Relaxed structures: P63/mmc InSe(0001) on P21/c Ba3As14(010)

10 cells of InSe(0001) on 2 of Ba3As14(010), with [1-100] along [100]; the film is strained by +0.1% and −1.4% in the plane and +0.5% along its normal. The learned potential PET-MAD placed the film on the substrate, for up to three pairs of terminations. DFT then relaxed up to 6 Å on each side of the interface, with the rest of the substrate held and the rest of the film rigid, and the same atoms of each slab alone.

The interface (112 As, 24 Ba, 60 In and 60 Se atoms), relaxed in r2SCAN+rVV10:
256
Lattice="6.8782 0 0 -0.0641 20.1346 0 0 0 67.2" pbc="T T F"
As 1.077 8.619 7.097
As 1.045 18.686 7.097
As 2.746 7.128 8.044
As 2.714 17.195 8.044
As 1.454 5.113 8.476
As 1.422 15.18 8.476
As 6.264 8.39 8.72
As 6.232 18.457 8.72
Ba 1.793 0.874 9.253
Ba 1.761 10.941 9.253
As 6.52 6.113 9.642
As 6.488 16.18 9.642
As 2.905 8.13 10.291
As 2.873 18.198 10.291
As 0.6 8.009 10.944
As 0.568 18.076 10.944
As 6.079 1.896 10.992
As 6.047 11.963 10.992
Ba 3.466 5.042 11.118
Ba 3.434 15.109 11.118
As 3.862 1.777 11.834
As 3.83 11.845 11.834
As 0.4 3.762 12.118
As 0.368 13.83 12.118
As 0.667 1.395 12.971
As 0.635 11.462 12.971
Ba 4.743 8.783 13.152
Ba 4.71 18.85 13.152
As 5.676 4.774 13.57
As 5.644 14.841 13.57
As 4.279 2.815 14.007
As 4.247 12.883 14.007
As 2.549 6.353 14.052
As 2.517 16.42 14.052
As 6.004 1.319 14.821
As 5.972 11.387 14.821
As 0.823 7.849 14.866
As 0.791 17.916 14.866
As 2.221 9.808 15.303
As 2.189 19.875 15.303
Ba 1.319 3.749 15.721
Ba 1.287 13.816 15.721
As 4.092 6.428 15.903
As 4.06 16.495 15.903
As 3.797 8.79 16.778
As 3.765 18.857 16.778
As 0.427 6.801 17.04
As 0.395 16.868 17.04
As 4.18 3.163 17.807
As 4.148 13.23 17.807
Ba 0 0 17.857
As 2.666 6.904 17.906
Ba -0.032 10.067 17.857
As 2.634 16.972 17.906
As 6.419 3.266 18.674
As 6.387 13.333 18.674
As 3.049 1.278 18.935
As 3.017 11.345 18.935
As 2.754 3.639 19.811
As 2.722 13.707 19.811
Ba 5.527 6.318 19.993
Ba 5.495 16.386 19.993
As 4.625 0.26 20.41
As 4.593 10.327 20.41
As 6.023 2.218 20.848
As 5.991 12.286 20.848
As 0.842 8.748 20.892
As 0.81 18.815 20.892
As 4.297 3.714 21.662
As 2.567 7.252 21.707
As 4.265 13.781 21.662
As 2.536 17.319 21.707
As 1.17 5.293 22.144
As 1.138 15.361 22.144
Ba 2.104 1.285 22.561
Ba 2.072 11.352 22.561
As 6.177 8.673 22.743
As 6.145 18.74 22.743
As 6.472 6.311 23.619
As 6.44 16.378 23.619
As 2.964 8.3 23.88
As 2.932 18.367 23.88
As 6.121 1.871 24.648
As 6.089 11.938 24.648
Ba 3.423 5.034 24.697
As 0.725 8.197 24.747
Ba 3.391 15.101 24.697
As 0.693 18.264 24.747
As 3.882 1.768 25.515
As 3.85 11.835 25.515
As 0.374 3.756 25.776
As 0.342 13.823 25.776
As 0.669 1.394 26.651
As 0.637 11.462 26.651
Ba 4.743 8.783 26.833
Ba 4.71 18.85 26.833
As 5.676 4.774 27.251
As 5.644 14.841 27.251
As 4.279 2.815 27.688
As 2.549 6.353 27.733
As 4.247 12.883 27.688
As 2.517 16.42 27.733
As 6.004 1.319 28.503
As 0.823 7.849 28.547
As 5.972 11.387 28.503
As 0.791 17.916 28.547
As 2.221 9.808 28.984
As 2.189 19.875 28.984
Ba 1.313 3.756 29.412
Ba 1.276 13.809 29.415
As 4.082 6.43 29.588
As 4.06 16.488 29.574
As 3.759 18.841 30.45
As 3.786 8.789 30.469
As 0.393 6.87 30.741
As 0.374 16.849 30.693
As 3.983 13.105 31.428
Ba -0.039 20.116 31.427
As 4.061 2.849 31.502
As 2.594 16.967 31.549
As 2.622 6.925 31.57
Ba 6.778 10.219 31.551
As 6.355 3.071 32.188
As 6.221 13.413 32.232
As 3.139 0.947 32.832
As 3.028 11.24 32.8
Ba 5.232 5.853 33.372
Ba 5.252 16.35 33.44
As 2.57 13.581 33.467
As 2.802 3.223 33.704
As 4.851 20.128 34.097
As 4.745 10.444 34.222
As 6.243 2.014 34.4
As 5.959 12.532 34.514
As 4.125 13.962 35.217
As 4.508 3.408 35.334
Se 2.672 0.261 37.752
Se 6.062 6.304 37.755
Se 2.613 8.307 37.783
Se 6.08 10.308 37.776
Se 2.617 12.295 37.779
Se 6.117 14.355 37.845
Se 2.637 16.366 37.78
Se 6.067 18.36 37.755
Se 6.138 2.251 37.909
Se 2.591 4.314 37.854
In 4.925 12.313 39.049
In 4.954 0.211 39.066
In 1.573 2.236 39.126
In 4.933 4.295 39.069
In 1.469 6.33 39.105
In 4.923 8.317 39.06
In 1.487 10.322 39.095
In 1.551 14.323 39.087
In 4.941 16.364 39.079
In 1.497 18.382 39.059
In 4.931 12.326 41.849
In 4.969 0.241 41.859
In 1.538 2.26 41.885
In 4.959 4.283 41.86
In 1.506 6.298 41.877
In 4.946 8.303 41.857
In 1.497 10.309 41.867
In 1.497 14.342 41.867
In 4.92 16.358 41.867
In 1.474 18.371 41.856
Se 2.667 0.251 43.144
Se 6.1 2.265 43.144
Se 2.654 4.278 43.144
Se 6.087 6.292 43.144
Se 2.641 8.305 43.144
Se 6.074 10.319 43.144
Se 2.628 12.332 43.144
Se 6.061 14.345 43.144
Se 2.616 16.359 43.144
Se 6.048 18.372 43.144
Se 4.979 0.25 46.287
Se 1.533 2.264 46.287
Se 4.966 4.277 46.287
Se 1.52 6.291 46.287
Se 4.953 8.304 46.287
Se 1.508 10.318 46.287
Se 4.94 12.331 46.287
Se 1.495 14.344 46.287
Se 4.928 16.358 46.287
Se 1.482 18.371 46.287
In 2.674 0.253 47.57
In 6.107 2.266 47.57
In 2.661 4.279 47.57
In 6.094 6.293 47.57
In 2.649 8.306 47.57
In 6.081 10.32 47.57
In 2.636 12.333 47.57
In 6.069 14.347 47.57
In 2.623 16.36 47.57
In 6.056 18.374 47.57
In 2.671 0.253 50.361
In 6.103 2.267 50.361
In 2.658 4.28 50.361
In 6.09 6.294 50.361
In 2.645 8.307 50.361
In 6.078 10.321 50.361
In 2.632 12.334 50.361
In 6.065 14.347 50.361
In 2.619 16.361 50.361
In 6.052 18.374 50.361
Se 4.975 0.251 51.643
Se 1.53 2.264 51.643
Se 4.962 4.277 51.643
Se 1.517 6.291 51.643
Se 4.949 8.304 51.643
Se 1.504 10.318 51.643
Se 4.937 12.331 51.643
Se 1.491 14.345 51.643
Se 4.924 16.358 51.643
Se 1.478 18.372 51.643
Se 2.668 0.258 54.788
Se 6.1 2.271 54.788
Se 2.655 4.285 54.788
Se 6.088 6.298 54.788
Se 2.642 8.312 54.788
Se 6.075 10.325 54.788
Se 2.629 12.338 54.788
Se 6.062 14.352 54.788
Se 2.616 16.365 54.788
Se 6.049 18.379 54.788
In 4.972 0.255 56.067
In 1.527 2.268 56.067
In 4.959 4.282 56.067
In 1.514 6.295 56.067
In 4.947 8.309 56.067
In 1.501 10.322 56.067
In 4.934 12.336 56.067
In 1.488 14.349 56.067
In 4.921 16.363 56.067
In 1.475 18.376 56.067
In 4.98 0.251 58.862
In 1.535 2.264 58.862
In 4.967 4.278 58.862
In 1.522 6.291 58.862
In 4.955 8.305 58.862
In 1.509 10.318 58.862
In 4.942 12.331 58.862
In 1.496 14.345 58.862
In 4.929 16.358 58.862
In 1.484 18.372 58.862
Se 2.676 0.252 60.146
Se 6.109 2.265 60.146
Se 2.663 4.279 60.146
Se 6.096 6.292 60.146
Se 2.651 8.306 60.146
Se 6.083 10.319 60.146
Se 2.638 12.333 60.146
Se 6.071 14.346 60.146
Se 2.625 16.36 60.146
Se 6.058 18.373 60.146

The strained slab of P63/mmc InSe(0001) alone (60 In and 60 Se atoms), relaxed in r2SCAN+rVV10:
120
Lattice="6.8782 0 0 -0.0641 20.1346 0 0 0 35.84" pbc="T T F"
Se 2.678 0.251 6.74
Se 6.111 2.265 6.74
Se 2.665 4.278 6.74
Se 6.098 6.291 6.74
Se 2.653 8.305 6.74
Se 6.085 10.318 6.74
Se 2.64 12.332 6.74
Se 6.072 14.345 6.74
Se 2.627 16.359 6.74
Se 6.06 18.372 6.74
In 4.982 0.249 8.025
In 1.536 2.263 8.025
In 4.969 4.276 8.025
In 1.524 6.289 8.025
In 4.956 8.303 8.025
In 1.511 10.316 8.025
In 4.944 12.33 8.025
In 1.498 14.343 8.025
In 4.931 16.357 8.025
In 1.485 18.37 8.025
In 4.975 0.254 10.818
In 1.53 2.268 10.818
In 4.962 4.281 10.818
In 1.517 6.295 10.818
In 4.949 8.308 10.818
In 1.504 10.322 10.819
In 4.936 12.335 10.818
In 1.491 14.349 10.818
In 4.924 16.362 10.819
In 1.478 18.376 10.818
Se 2.669 0.258 12.098
Se 6.102 2.271 12.098
Se 2.656 4.285 12.098
Se 6.089 6.298 12.098
Se 2.643 8.312 12.098
Se 6.076 10.325 12.098
Se 2.631 12.338 12.098
Se 6.063 14.352 12.098
Se 2.618 16.365 12.098
Se 6.05 18.379 12.098
Se 4.981 0.257 15.241
Se 1.535 2.27 15.241
Se 4.968 4.284 15.241
Se 1.523 6.297 15.241
Se 4.955 8.31 15.241
Se 1.51 10.324 15.241
Se 4.942 12.337 15.241
Se 1.497 14.351 15.241
Se 4.93 16.364 15.241
Se 1.484 18.378 15.241
In 2.676 0.259 16.524
In 6.109 2.272 16.524
In 2.664 4.286 16.524
In 6.096 6.299 16.524
In 2.651 8.313 16.524
In 6.083 10.326 16.524
In 2.638 12.34 16.524
In 6.071 14.353 16.524
In 2.625 16.367 16.524
In 6.058 18.38 16.524
In 2.673 0.26 19.315
In 6.105 2.273 19.315
In 2.66 4.287 19.315
In 6.093 6.3 19.315
In 2.647 8.314 19.315
In 6.08 10.327 19.315
In 2.634 12.341 19.315
In 6.067 14.354 19.315
In 2.621 16.367 19.315
In 6.054 18.381 19.315
Se 4.977 0.257 20.597
Se 1.532 2.271 20.597
Se 4.964 4.284 20.597
Se 1.519 6.298 20.597
Se 4.952 8.311 20.597
Se 1.506 10.324 20.597
Se 4.939 12.338 20.597
Se 1.493 14.351 20.597
Se 4.926 16.365 20.597
Se 1.48 18.378 20.597
Se 2.67 0.264 23.742
Se 6.102 2.278 23.742
Se 2.657 4.291 23.742
Se 6.09 6.304 23.742
Se 2.644 8.318 23.742
Se 6.077 10.331 23.742
Se 2.631 12.345 23.742
Se 6.064 14.358 23.742
Se 2.618 16.372 23.742
Se 6.051 18.385 23.742
In 4.974 0.261 25.021
In 1.529 2.275 25.021
In 4.961 4.288 25.021
In 1.516 6.302 25.021
In 4.949 8.315 25.021
In 1.503 10.329 25.021
In 4.936 12.342 25.021
In 1.49 14.355 25.021
In 4.923 16.369 25.021
In 1.477 18.382 25.021
In 4.982 0.257 27.816
In 1.537 2.271 27.816
In 4.97 4.284 27.816
In 1.524 6.298 27.816
In 4.957 8.311 27.816
In 1.511 10.324 27.816
In 4.944 12.338 27.816
In 1.498 14.351 27.816
In 4.931 16.365 27.816
In 1.486 18.378 27.816
Se 2.678 0.258 29.099
Se 6.111 2.272 29.099
Se 2.666 4.285 29.099
Se 6.098 6.299 29.099
Se 2.653 8.312 29.099
Se 6.085 10.326 29.099
Se 2.64 12.339 29.099
Se 6.073 14.353 29.099
Se 2.627 16.366 29.099
Se 6.06 18.38 29.099
